Relaxed structures from a DFT study of a free-standing 0.46 nm diameter [2-1-10] nanowire of Co (P63/mmc); 4 atoms per repeat

They can include metastable forms, forms that only their symmetry keeps from distorting, and reference structures, such as a clean host or a free molecule. Many lattices were held, and may come from another functional.

A wire (4 Co atoms, net moment 7.4 μB), relaxed in PBEsol:
4
Lattice="2.454 0 0 0 14.5 0 0 -7.25 12.5574" pbc="T F F"
Co 1.227 4.29 5.334
Co 0 2.326 5.363
Co 1.227 2.96 7.224
Co 0 4.924 7.194
